Relaxed structures from a DFT study of CHC adsorbed on Co/Si-terminated CoSi(100)

They can include metastable forms and reference structures, such as a clean host or a free molecule. Learned potentials proposed many of the starting structures, and made any amorphous part.

A slab (C2Co48HSi48), relaxed in rev-vdW-DF2 with the first 48 atoms held:
99
Lattice="12.4992 0 0 -3.1248 9.3744 0 0 0 22.5" pbc="T T F"
Co 0 2.219 6
Co 6.25 2.219 6
Co 3.125 5.344 6
Co 9.374 5.344 6
Co 0 8.469 6
Co 6.25 8.469 6
Si 0.983 0 6.055
Si 7.232 0 6.055
Si 4.107 3.125 6.055
Si 10.357 3.125 6.055
Si 0.983 6.25 6.055
Si 7.232 6.25 6.055
Si 4.687 0.58 6.874
Si 10.937 0.58 6.874
Co 2.468 1.562 6.929
Co 8.718 1.562 6.929
Si 1.562 3.704 6.874
Si 7.812 3.704 6.874
Co -0.657 4.687 6.929
Co 5.593 4.687 6.929
Si -1.562 6.829 6.874
Si 4.687 6.829 6.874
Co 2.468 7.812 6.929
Co 8.718 7.812 6.929
Co 4.687 2.468 8.21
Co 10.937 2.468 8.21
Co 1.562 5.593 8.21
Co 7.812 5.593 8.21
Co -1.562 8.718 8.21
Co 4.687 8.718 8.21
Si 0.58 1.562 8.264
Si 6.829 1.562 8.264
Si 3.704 4.687 8.264
Si 9.954 4.687 8.264
Si 0.58 7.812 8.264
Si 6.829 7.812 8.264
Co 5.344 0 9.139
Co 11.594 0 9.139
Si 3.125 0.983 9.084
Si 9.374 0.983 9.084
Co 2.219 3.125 9.139
Co 8.469 3.125 9.139
Si 0 4.107 9.084
Si 6.25 4.107 9.084
Co -0.906 6.25 9.139
Co 5.344 6.25 9.139
Si 3.125 7.232 9.084
Si 9.374 7.232 9.084
Co 0.001 2.225 10.434
Co 6.249 2.211 10.423
Co 3.146 5.331 10.409
Co 9.379 5.345 10.419
Si 0.998 6.22 10.444
Co 0.009 8.462 10.429
Co 6.264 8.467 10.431
Si 0.985 0.015 10.515
Si 7.236 0.006 10.49
Si 4.104 3.12 10.491
Si 10.351 3.13 10.508
Si 7.233 6.255 10.497
Si 4.668 0.582 11.325
Si 10.94 0.579 11.308
Co 8.723 1.533 11.314
Si 1.542 3.691 11.305
Si 7.81 3.687 11.3
Co -0.669 4.692 11.338
Co 5.607 4.656 11.308
Si -1.566 6.829 11.296
Si 4.702 6.822 11.297
Co 2.523 7.79 11.262
Co 8.751 7.796 11.314
Co 2.468 1.552 11.351
Co 4.736 2.502 12.623
Co 10.98 2.497 12.633
Co 1.609 5.605 12.57
Co 7.85 5.602 12.608
Si 0.691 7.689 12.597
Co 4.713 8.739 12.623
Co -1.48 8.695 12.693
Si 3.735 4.7 12.819
Si 6.827 1.512 12.861
Si 0.61 1.593 12.904
Si 9.99 4.679 12.887
Si 6.847 7.812 12.851
Co 8.448 3.065 13.396
Co 5.34 6.202 13.396
Co 8.464 9.331 13.414
Si 9.468 0.948 13.47
Co 2.14 3.218 13.462
Si 6.342 4.064 13.475
Si 0.037 4.162 13.537
Co -0.92 6.301 13.476
Si 3.218 7.174 13.472
Si 9.382 7.178 13.47
Co 2.138 9.272 13.456
Si 3.185 1.296 13.674
C 0.136 8.864 14.065
C -0.803 7.911 14.566
H -1.408 8.149 15.452

A slab (C2Co48HSi48), relaxed in rev-vdW-DF2 with the first 48 atoms held:
99
Lattice="12.4992 0 0 -3.1248 9.3744 0 0 0 22.5" pbc="T T F"
Co 0 2.219 6
Co 6.25 2.219 6
Co 3.125 5.344 6
Co 9.374 5.344 6
Co 0 8.469 6
Co 6.25 8.469 6
Si 0.983 0 6.055
Si 7.232 0 6.055
Si 4.107 3.125 6.055
Si 10.357 3.125 6.055
Si 0.983 6.25 6.055
Si 7.232 6.25 6.055
Si 4.687 0.58 6.874
Si 10.937 0.58 6.874
Co 2.468 1.562 6.929
Co 8.718 1.562 6.929
Si 1.562 3.704 6.874
Si 7.812 3.704 6.874
Co -0.657 4.687 6.929
Co 5.593 4.687 6.929
Si -1.562 6.829 6.874
Si 4.687 6.829 6.874
Co 2.468 7.812 6.929
Co 8.718 7.812 6.929
Co 4.687 2.468 8.21
Co 10.937 2.468 8.21
Co 1.562 5.593 8.21
Co 7.812 5.593 8.21
Co -1.562 8.718 8.21
Co 4.687 8.718 8.21
Si 0.58 1.562 8.264
Si 6.829 1.562 8.264
Si 3.704 4.687 8.264
Si 9.954 4.687 8.264
Si 0.58 7.812 8.264
Si 6.829 7.812 8.264
Co 5.344 0 9.139
Co 11.594 0 9.139
Si 3.125 0.983 9.084
Si 9.374 0.983 9.084
Co 2.219 3.125 9.139
Co 8.469 3.125 9.139
Si 0 4.107 9.084
Si 6.25 4.107 9.084
Co -0.906 6.25 9.139
Co 5.344 6.25 9.139
Si 3.125 7.232 9.084
Si 9.374 7.232 9.084
Co 0.009 2.211 10.423
Co 6.258 2.217 10.428
Co 3.137 5.339 10.426
Co 9.393 5.361 10.431
Co 0.018 8.463 10.415
Co 6.265 8.464 10.424
Si 7.234 0.001 10.495
Si 4.107 3.123 10.495
Si 10.357 3.125 10.482
Si 0.986 6.249 10.494
Si 7.242 6.253 10.494
Si -2.147 9.363 10.496
Si 4.693 0.568 11.302
Si 10.942 0.573 11.326
Co 2.479 1.524 11.308
Co 8.724 1.551 11.301
Si 1.571 3.688 11.3
Si 7.815 3.704 11.302
Co -0.64 4.653 11.304
Co 5.61 4.665 11.309
Si -1.539 6.821 11.296
Si 4.689 6.82 11.299
Co 2.494 7.786 11.31
Co 8.733 7.806 11.388
Co 4.723 2.486 12.616
Co 10.97 2.498 12.6
Co 1.613 5.606 12.604
Co 7.866 5.609 12.615
Co -1.524 8.719 12.603
Co 4.757 8.757 12.624
Si 0.576 1.534 12.796
Si 6.854 1.561 12.85
Si 3.731 4.661 12.85
Si 0.613 7.8 12.846
Si 6.847 7.78 12.758
Si 9.99 4.673 12.859
Co 2.195 3.049 13.407
Co 8.448 3.096 13.422
Co -0.874 6.188 13.384
Co 5.33 6.205 13.402
Co 2.219 9.322 13.403
Si 3.215 0.921 13.463
Si 9.428 1.01 13.467
Si 0.096 4.057 13.459
Si 6.335 4.083 13.47
Si 3.229 7.199 13.47
Co 11.535 0.004 13.587
Si 9.512 7.102 13.575
C 8.845 8.029 15.009
C 8.326 9.084 15.519
H 11.096 0.198 16.418

A slab (C2Co48HSi48), relaxed in rev-vdW-DF2 with the first 48 atoms held:
99
Lattice="12.4992 0 0 -3.1248 9.3744 0 0 0 22.5" pbc="T T F"
Co 0 2.219 6
Co 6.25 2.219 6
Co 3.125 5.344 6
Co 9.374 5.344 6
Co 0 8.469 6
Co 6.25 8.469 6
Si 0.983 0 6.055
Si 7.232 0 6.055
Si 4.107 3.125 6.055
Si 10.357 3.125 6.055
Si 0.983 6.25 6.055
Si 7.232 6.25 6.055
Si 4.687 0.58 6.874
Si 10.937 0.58 6.874
Co 2.468 1.562 6.929
Co 8.718 1.562 6.929
Si 1.562 3.704 6.874
Si 7.812 3.704 6.874
Co -0.657 4.687 6.929
Co 5.593 4.687 6.929
Si -1.562 6.829 6.874
Si 4.687 6.829 6.874
Co 2.468 7.812 6.929
Co 8.718 7.812 6.929
Co 4.687 2.468 8.21
Co 10.937 2.468 8.21
Co 1.562 5.593 8.21
Co 7.812 5.593 8.21
Co -1.562 8.718 8.21
Co 4.687 8.718 8.21
Si 0.58 1.562 8.264
Si 6.829 1.562 8.264
Si 3.704 4.687 8.264
Si 9.954 4.687 8.264
Si 0.58 7.812 8.264
Si 6.829 7.812 8.264
Co 5.344 0 9.139
Co 11.594 0 9.139
Si 3.125 0.983 9.084
Si 9.374 0.983 9.084
Co 2.219 3.125 9.139
Co 8.469 3.125 9.139
Si 0 4.107 9.084
Si 6.25 4.107 9.084
Co -0.906 6.25 9.139
Co 5.344 6.25 9.139
Si 3.125 7.232 9.084
Si 9.374 7.232 9.084
Co 0.004 2.218 10.425
Co 6.262 2.206 10.427
Co 3.136 5.34 10.424
Co 9.39 5.344 10.419
Co 0.004 8.472 10.414
Co 6.266 8.474 10.425
Si 0.982 0.007 10.491
Si 4.108 3.127 10.476
Si 10.351 3.117 10.509
Si 0.984 6.26 10.497
Si 7.237 6.259 10.489
Si 4.114 9.366 10.518
Si 4.683 0.566 11.303
Si 10.935 0.57 11.313
Co 2.476 1.546 11.308
Si 1.564 3.701 11.303
Si 7.824 3.721 11.274
Co -0.642 4.661 11.309
Co 5.615 4.663 11.289
Si -1.544 6.822 11.296
Si 4.69 6.807 11.298
Co 2.488 7.802 11.321
Co 8.758 7.789 11.297
Co 8.723 1.522 11.378
Co 4.694 2.493 12.584
Co 10.99 2.494 12.632
Co 1.605 5.621 12.611
Co 7.871 5.639 12.603
Co -1.498 8.748 12.603
Co 4.827 8.651 12.649
Si 0.617 1.558 12.841
Si 6.819 1.685 12.805
Si 3.74 4.66 12.836
Si 6.926 7.773 12.836
Si 10.009 4.704 12.872
Si 0.634 7.837 12.853
Co 2.212 3.083 13.413
Co 8.457 3.158 13.35
Co -0.884 6.222 13.391
Co 5.332 6.181 13.403
Co 8.502 9.322 13.388
Co 5.357 0.015 13.475
Si 3.199 0.96 13.487
Si 0.094 4.083 13.473
Si 6.339 4.105 13.463
Si 3.195 7.162 13.488
Si 9.499 7.205 13.464
Si 9.512 1.005 13.596
C 6.933 0.079 14.306
C 8.267 0.005 14.63
H 5.501 8.714 15.426

A slab (C2Co48HSi48), relaxed in rev-vdW-DF2 with the first 48 atoms held:
99
Lattice="12.4992 0 0 -3.1248 9.3744 0 0 0 22.5" pbc="T T F"
Co 0 2.219 6
Co 6.25 2.219 6
Co 3.125 5.344 6
Co 9.374 5.344 6
Co 0 8.469 6
Co 6.25 8.469 6
Si 0.983 0 6.055
Si 7.232 0 6.055
Si 4.107 3.125 6.055
Si 10.357 3.125 6.055
Si 0.983 6.25 6.055
Si 7.232 6.25 6.055
Si 4.687 0.58 6.874
Si 10.937 0.58 6.874
Co 2.468 1.562 6.929
Co 8.718 1.562 6.929
Si 1.562 3.704 6.874
Si 7.812 3.704 6.874
Co -0.657 4.687 6.929
Co 5.593 4.687 6.929
Si -1.562 6.829 6.874
Si 4.687 6.829 6.874
Co 2.468 7.812 6.929
Co 8.718 7.812 6.929
Co 4.687 2.468 8.21
Co 10.937 2.468 8.21
Co 1.562 5.593 8.21
Co 7.812 5.593 8.21
Co -1.562 8.718 8.21
Co 4.687 8.718 8.21
Si 0.58 1.562 8.264
Si 6.829 1.562 8.264
Si 3.704 4.687 8.264
Si 9.954 4.687 8.264
Si 0.58 7.812 8.264
Si 6.829 7.812 8.264
Co 5.344 0 9.139
Co 11.594 0 9.139
Si 3.125 0.983 9.084
Si 9.374 0.983 9.084
Co 2.219 3.125 9.139
Co 8.469 3.125 9.139
Si 0 4.107 9.084
Si 6.25 4.107 9.084
Co -0.906 6.25 9.139
Co 5.344 6.25 9.139
Si 3.125 7.232 9.084
Si 9.374 7.232 9.084
Co 0.018 2.236 10.431
Co 6.262 2.214 10.426
Co 3.143 5.338 10.415
Co 9.39 5.34 10.424
Co 0.009 8.46 10.423
Co 6.258 8.466 10.428
Si 0.983 0 10.482
Si 4.11 3.124 10.494
Si 10.367 3.128 10.494
Si 0.978 6.238 10.496
Si 7.234 6.251 10.495
Si 4.107 9.372 10.495
Si 4.696 0.563 11.3
Si 10.939 0.579 11.302
Co 2.485 1.528 11.304
Co 8.735 1.541 11.309
Si 1.586 3.696 11.296
Si 7.813 3.696 11.298
Co 5.619 4.661 11.31
Si -1.557 6.822 11.326
Si 4.693 6.817 11.302
Co 2.479 7.774 11.308
Co 8.723 7.801 11.301
Co -0.641 4.682 11.388
Co 4.737 2.481 12.605
Co 10.991 2.484 12.615
Co 1.6 5.594 12.603
Co 7.882 5.632 12.624
Co -1.53 8.747 12.6
Co 4.723 8.736 12.616
Si 6.856 1.536 12.85
Si 3.737 4.675 12.845
Si 9.972 4.656 12.757
Si 0.576 7.783 12.795
Si 6.854 7.81 12.849
Si 0.615 1.548 12.857
Co 2.251 3.062 13.384
Co 8.455 3.081 13.401
Co 5.344 6.197 13.404
Co 2.195 9.298 13.407
Co 8.447 9.346 13.423
Si 3.22 0.932 13.459
Si 9.459 0.959 13.47
Si 6.354 4.074 13.47
Si 3.215 7.171 13.463
Si 9.427 7.259 13.468
Si 0.138 3.979 13.575
Co -0.966 6.255 13.589
C -0.536 4.901 15.01
C -1.059 5.953 15.52
H -1.422 6.438 16.418

A slab (C2Co48HSi48), relaxed in rev-vdW-DF2 with the first 48 atoms held:
99
Lattice="12.4992 0 0 -3.1248 9.3744 0 0 0 22.5" pbc="T T F"
Co 0 2.219 6
Co 6.25 2.219 6
Co 3.125 5.344 6
Co 9.374 5.344 6
Co 0 8.469 6
Co 6.25 8.469 6
Si 0.983 0 6.055
Si 7.232 0 6.055
Si 4.107 3.125 6.055
Si 10.357 3.125 6.055
Si 0.983 6.25 6.055
Si 7.232 6.25 6.055
Si 4.687 0.58 6.874
Si 10.937 0.58 6.874
Co 2.468 1.562 6.929
Co 8.718 1.562 6.929
Si 1.562 3.704 6.874
Si 7.812 3.704 6.874
Co -0.657 4.687 6.929
Co 5.593 4.687 6.929
Si -1.562 6.829 6.874
Si 4.687 6.829 6.874
Co 2.468 7.812 6.929
Co 8.718 7.812 6.929
Co 4.687 2.468 8.21
Co 10.937 2.468 8.21
Co 1.562 5.593 8.21
Co 7.812 5.593 8.21
Co -1.562 8.718 8.21
Co 4.687 8.718 8.21
Si 0.58 1.562 8.264
Si 6.829 1.562 8.264
Si 3.704 4.687 8.264
Si 9.954 4.687 8.264
Si 0.58 7.812 8.264
Si 6.829 7.812 8.264
Co 5.344 0 9.139
Co 11.594 0 9.139
Si 3.125 0.983 9.084
Si 9.374 0.983 9.084
Co 2.219 3.125 9.139
Co 8.469 3.125 9.139
Si 0 4.107 9.084
Si 6.25 4.107 9.084
Co -0.906 6.25 9.139
Co 5.344 6.25 9.139
Si 3.125 7.232 9.084
Si 9.374 7.232 9.084
Co 0.011 2.211 10.423
Co 6.264 2.213 10.422
Co 3.121 5.34 10.44
Co 9.388 5.336 10.429
Co 0.012 8.475 10.431
Co 6.26 8.464 10.423
Si 0.986 0.001 10.491
Si 7.232 0.002 10.491
Si 4.109 3.126 10.488
Si 10.354 3.118 10.488
Si 0.981 6.25 10.509
Si 7.234 6.248 10.489
Si 4.699 0.577 11.302
Si 10.943 0.553 11.3
Co 8.739 1.54 11.313
Co 2.47 1.566 11.344
Si 1.571 3.717 11.29
Si 7.814 3.693 11.303
Co -0.633 4.666 11.309
Co 5.618 4.663 11.298
Si -1.554 6.818 11.307
Si 4.693 6.824 11.302
Co 2.485 7.78 11.323
Co 8.737 7.779 11.311
Co 4.727 2.489 12.601
Co 10.949 2.451 12.618
Co 7.851 5.619 12.611
Co -1.524 8.729 12.615
Co 4.733 8.746 12.604
Co 1.602 5.624 12.714
Si 0.616 1.491 12.827
Si 6.857 1.557 12.843
Si 3.778 4.67 12.811
Si 9.955 4.699 12.821
Si 6.854 7.798 12.837
Si 0.602 7.859 12.796
Co 8.456 3.08 13.41
Si -0.1 3.938 13.383
Co -0.867 6.208 13.443
Co 5.333 6.203 13.409
Co 2.212 9.334 13.413
Co 8.452 9.31 13.416
Si 9.447 0.926 13.48
Si 3.221 0.955 13.507
Co 2.22 3.101 13.455
Si 6.338 4.075 13.48
Si 3.244 7.225 13.498
Si 9.469 7.191 13.483
C 1.505 4.322 14.549
C 0.582 5.327 14.628
H 0.307 5.941 15.505
